Relaxed structures from a DFT study of a free-standing (100) film of 6 cation layers cut from antipolar orthorhombic (Pbca) ZrO2; indexed on a 10.1 × 5.3 × 5.1 Å cell, with 4 H2O taken up on each face per 27 Å² cell

They can include metastable forms, forms that only their symmetry keeps from distorting, and reference structures, such as a clean host or a free molecule. Many lattices were held, and may come from another functional. Learned potentials proposed many of the starting structures, and made any amorphous part.

A film (16 H, 32 O and 12 Zr atoms), relaxed in r2SCAN+rVV10:
60
Lattice="5.0853 0 0 0 5.2627 0 0 0 34.3" pbc="T T F"
H 0.579 3.842 7.011
H 3.124 4.015 7.004
O 1.483 3.892 7.386
O 4.027 3.966 7.379
H 3.999 3.122 7.888
H 1.458 4.743 7.884
H 2.396 1.094 8.94
H 4.938 1.522 8.944
O 1.538 0.664 9.131
O 4.081 1.952 9.135
H 1.723 3.227 9.088
H 4.268 4.652 9.085
O 1.88 3.283 10.058
O 4.424 4.6 10.054
Zr 3.81 2.786 10.963
Zr 1.267 5.1 10.962
O 2.565 1.237 11.892
O 0.022 1.386 11.891
O 0.006 3.909 12.34
O 2.549 3.979 12.34
Zr 3.842 0.167 13.281
Zr 1.299 2.46 13.28
O 0.667 0.655 14.229
O 3.209 1.97 14.229
O 0.663 3.286 15.038
O 3.205 4.602 15.039
Zr 3.835 2.804 15.989
Zr 1.292 5.085 15.988
O 5.077 1.254 16.925
O 2.534 1.372 16.926
O 2.557 3.885 17.378
O 0.015 4.003 17.378
Zr 3.799 0.172 18.315
Zr 1.257 2.452 18.315
O 1.887 0.654 19.265
O 4.429 1.971 19.265
O 1.883 3.286 20.074
O 4.425 4.601 20.074
Zr 3.793 2.797 21.023
Zr 1.25 5.09 21.023
O 0.001 1.347 21.964
O 2.543 1.277 21.963
O 5.07 3.869 22.412
O 2.528 4.018 22.412
Zr 3.825 0.155 23.341
Zr 1.282 2.469 23.341
O 0.669 0.653 24.247
O 3.212 1.972 24.246
H 0.827 0.599 25.216
H 3.37 2.026 25.216
O 1.012 3.3 25.17
O 3.554 4.589 25.171
H 0.154 3.729 25.361
H 2.697 4.159 25.362
H 3.638 0.506 26.417
H 1.096 2.125 26.415
O 1.07 1.279 26.921
O 3.613 1.355 26.918
H 1.973 1.23 27.296
H 4.516 1.404 27.293

A film (16 H, 32 O and 12 Zr atoms), relaxed in r2SCAN+rVV10:
60
Lattice="5.0853 0 0 0 5.2627 0 0 0 34.3" pbc="T T F"
H 0.602 3.851 6.997
H 3.146 4.026 6.993
O 1.505 3.902 7.373
O 4.048 3.976 7.369
H 4.018 3.13 7.875
H 1.477 4.751 7.873
H 2.408 1.099 8.931
H 4.951 1.527 8.933
O 1.55 0.668 9.122
O 4.093 1.957 9.123
H 1.737 3.233 9.075
H 4.281 4.656 9.074
O 1.892 3.286 10.045
O 4.434 4.604 10.044
Zr 3.819 2.789 10.951
Zr 1.277 5.103 10.951
O 2.574 1.24 11.88
O 0.032 1.389 11.88
O 0.015 3.911 12.329
O 2.557 3.981 12.329
Zr 3.851 0.169 13.27
Zr 1.308 2.462 13.27
O 0.676 0.658 14.218
O 3.219 1.973 14.218
O 0.672 3.289 15.028
O 3.214 4.605 15.028
Zr 3.844 2.807 15.978
Zr 1.301 5.087 15.978
O 0 1.257 16.915
O 2.543 1.375 16.915
O 2.567 3.888 17.368
O 0.024 4.007 17.367
Zr 3.809 0.176 18.305
Zr 1.266 2.456 18.305
O 1.896 0.659 19.255
O 4.438 1.975 19.255
O 1.892 3.291 20.064
O 4.435 4.606 20.064
Zr 3.803 2.802 21.013
Zr 1.26 5.095 21.013
O 2.552 1.283 21.953
O 0.01 1.352 21.953
O 5.081 3.874 22.403
O 2.538 4.024 22.402
Zr 3.837 0.162 23.331
Zr 1.294 2.474 23.331
O 0.683 0.656 24.235
O 3.226 1.981 24.234
H 0.81 0.611 25.211
H 3.353 2.027 25.21
O 1.033 3.297 25.166
O 3.577 4.605 25.168
H 0.177 3.73 25.355
H 2.72 4.171 25.357
H 3.595 0.53 26.417
H 1.051 2.114 26.415
O 1.039 1.267 26.92
O 3.581 1.38 26.917
H 0.139 1.268 27.307
H 2.681 1.38 27.304

A film (16 H, 32 O and 12 Zr atoms), relaxed in r2SCAN+rVV10:
60
Lattice="5.0853 0 0 0 5.2627 0 0 0 34.3" pbc="T T F"
H 2.425 3.883 6.989
H 4.967 3.988 6.985
O 1.524 3.884 7.375
O 4.067 3.988 7.371
H 4.053 3.142 7.877
H 1.509 4.735 7.874
H 2.38 1.093 8.936
H 4.923 1.53 8.938
O 1.523 0.659 9.125
O 4.066 1.964 9.127
H 1.748 3.237 9.081
H 4.292 4.648 9.079
O 1.874 3.283 10.056
O 4.417 4.605 10.054
Zr 3.804 2.789 10.96
Zr 1.262 5.101 10.96
O 2.56 1.239 11.889
O 0.017 1.389 11.889
O 0.002 3.911 12.338
O 2.545 3.979 12.338
Zr 3.837 0.168 13.279
Zr 1.295 2.461 13.278
O 0.662 0.657 14.227
O 3.204 1.971 14.227
O 0.658 3.287 15.037
O 3.201 4.603 15.037
Zr 3.831 2.805 15.987
Zr 1.288 5.085 15.987
O 5.073 1.254 16.924
O 2.53 1.373 16.924
O 2.553 3.886 17.376
O 0.011 4.004 17.377
Zr 3.795 0.173 18.314
Zr 1.253 2.453 18.314
O 1.883 0.655 19.264
O 4.425 1.972 19.264
O 1.879 3.288 20.073
O 4.421 4.602 20.073
Zr 3.789 2.798 21.022
Zr 1.246 5.091 21.022
O 2.538 1.279 21.962
O 5.081 1.348 21.962
O 5.066 3.87 22.412
O 2.524 4.02 22.412
Zr 3.822 0.157 23.341
Zr 1.279 2.47 23.341
O 0.667 0.652 24.245
O 3.209 1.976 24.244
H 0.792 0.607 25.22
H 3.335 2.021 25.22
O 1.016 3.291 25.175
O 3.559 4.6 25.176
H 0.16 3.726 25.364
H 2.703 4.166 25.365
H 3.572 0.524 26.426
H 1.029 2.108 26.425
O 1.015 1.26 26.928
O 3.557 1.374 26.927
H 0.115 1.261 27.315
H 2.657 1.373 27.314
